Relaxed point defects in Ag2MgSiSe3S (Cm)

Each is one defect in a periodic cell, named by the atoms that it adds and removes. Nearby atoms may have rearranged, and its site needn't be the most stable one. Unless it was free, the lattice is the bulk crystal's, which may come from another functional.

One interstitial H atom (Ag12HMg6S6Se18Si6, charge +1), loosely relaxed in r2SCAN:
49
Lattice="3.9656 8.0941 -5.9898 4.0334 8.0941 5.9865 7.999 -8.0941 -0.0033" pbc="T T T"
H 3.743 6.899 -4.642
S 7.784 4.065 -4.344
S 11.807 0.102 -4.209
Si 6.082 4.107 -3.052
Mg 9.946 4.097 -3.111
Si 9.92 0.029 -2.964
Mg 6.136 8.109 -2.984
Se 6.036 -2.159 -1.79
Se 5.994 2.228 -1.772
Se 13.95 5.905 -1.773
Se 2.037 1.838 -1.724
Se 10.005 1.894 -1.703
Se 6.085 5.908 -1.654
Se 10.02 6.291 -1.729
Se 10 9.994 -1.741
Se 5.986 10.345 -1.726
Se 9.981 -1.808 -1.65
Ag 8.212 13.553 -0.628
Ag 8.002 -6.218 -0.097
Ag 7.917 -1.903 0.047
Ag 7.944 1.887 -0.022
Ag 4.032 2.219 -0.017
Ag 12.009 2.155 0.021
Ag 4.037 5.945 -0.015
Ag 11.984 5.918 0.002
Ag 7.999 10.335 -0.011
Ag 11.958 10.266 -0.009
Ag 4.18 -2.119 0.074
Ag 8.098 6.301 0.083
Se 8.2 -4.1 1.493
Se 4.275 0.061 1.524
Se 8.288 4.061 1.456
Se 4.241 8.092 1.525
Se 12.263 8.106 1.508
S 7.826 8.289 1.554
Se 8.195 12.356 1.648
S 7.836 0.026 1.658
S 11.842 4.049 1.66
S 3.812 4.076 1.653
Mg 6.047 4.053 2.791
Si 6.109 8.142 2.838
Mg 9.967 8.13 2.809
Si 6.099 0.043 2.917
Mg 10.009 0.05 2.865
Si 2.042 4.058 2.861
Si 10.078 4.066 2.884
Mg 13.928 4.068 2.962
Se 6.314 6.269 4.14
Se 10.005 2.236 4.255

One interstitial H atom (Ag12HMg6S6Se18Si6, charge -1), loosely relaxed in r2SCAN:
49
Lattice="3.9656 8.0941 -5.9898 4.0334 8.0941 5.9865 7.999 -8.0941 -0.0033" pbc="T T T"
S 11.84 -0.024 -4.363
S 7.768 4.091 -4.314
Si 10.062 -0.022 -3.154
Mg 6.099 8.061 -3.184
Si 6.012 4.041 -3.093
Mg 9.953 4.036 -3.124
H 11.912 8.096 -1.903
Se 5.941 -2.191 -1.779
Se 10.023 -1.856 -1.786
Se 10.035 1.813 -1.791
Se 5.933 2.19 -1.762
Se 5.957 10.261 -1.772
Se 2.056 1.818 -1.698
Se 13.989 5.826 -1.723
Se 5.932 5.88 -1.738
Se 9.968 6.139 -1.677
Se 9.942 10.014 -1.706
Ag 7.972 -2.009 -0.135
Ag 7.986 1.966 -0.146
Ag 8.006 -6.229 -0.044
Ag 11.997 2.082 0.008
Ag 11.934 5.805 0.004
Ag 3.963 5.981 0.041
Ag 7.911 6.193 -0.019
Ag 7.907 9.943 -0.017
Ag 11.873 10.352 -0.004
Ag 8.015 14.282 -0.049
Ag 4.02 -1.951 0.098
Ag 4.014 1.899 0.132
S 7.905 -0.018 1.399
Se 12.266 8.082 1.44
Se 8.223 -4.065 1.506
Se 8.227 4.022 1.505
Se 8.219 12.122 1.494
S 3.799 4.015 1.614
Se 4.157 8.085 1.634
S 11.829 3.974 1.697
S 7.786 8.073 1.652
Se 4.456 -0.036 1.762
Mg 10.021 8.096 2.813
Si 2.07 4.022 2.885
Mg 5.974 4.037 2.852
Si 10.054 4.032 2.905
Si 6.051 8.075 2.925
Mg 6.014 12.103 2.888
Mg 9.799 -0.01 2.953
Si 6.706 -0.02 3.209
Se 9.998 2.235 4.297
Se 6.082 6.227 4.264

One interstitial H atom (Ag12HMg6S6Se18Si6, atomic moments summing to 0.7 μB), loosely relaxed in r2SCAN:
49
Lattice="3.9656 8.0941 -5.9898 4.0334 8.0941 5.9865 7.999 -8.0941 -0.0033" pbc="T T T"
S 11.857 -0.053 -4.4
S 7.808 4.101 -4.311
Si 10.038 -0.855 -3.549
Mg 9.971 3.98 -3.074
Si 6.082 4.051 -3.044
Mg 5.91 8.11 -3.023
Se 10.026 1.661 -2.01
Se 9.939 6.262 -1.8
Se 6.012 -2.179 -1.661
Se 2.012 1.875 -1.714
Se 5.996 5.889 -1.67
Se 13.983 5.907 -1.681
Se 6.174 2.236 -1.622
Se 9.963 9.937 -1.648
Se 5.788 10.343 -1.62
Se 10.014 -1.919 -1.522
Ag 4.047 2.182 -0.079
Ag 8.471 2.205 -0.11
Ag 11.463 2.412 -0.084
Ag 7.865 10.002 -0.06
Ag 8.145 14.245 -0.083
Ag 7.994 -6.177 0.006
Ag 11.822 5.978 -0.037
Ag 8.015 6.271 0.025
Ag 12.006 10.348 -0.01
Ag 4.003 -2.06 0.064
Ag 7.938 -1.791 0.124
Ag 4.085 5.944 0.166
Se 8.223 -4.016 1.531
Se 12.156 8.125 1.495
Se 4.247 8.215 1.504
Se 4.182 0.092 1.582
Se 8.203 4.119 1.611
H 14.043 5.986 1.644
Se 8.295 12.109 1.572
S 7.8 0.173 1.651
S 3.782 3.994 1.732
S 11.791 4.093 1.703
S 7.855 8.16 1.682
Mg 9.99 -0.008 2.867
Si 6.061 0.055 2.899
Mg 5.94 4.026 2.942
Mg 14.027 4.119 2.911
Si 6.075 8.147 2.887
Mg 10.009 8.119 2.948
Si 10.015 -4.028 2.953
Si 10.059 4.081 2.964
Se 6.118 6.277 4.202
Se 10.034 2.211 4.277
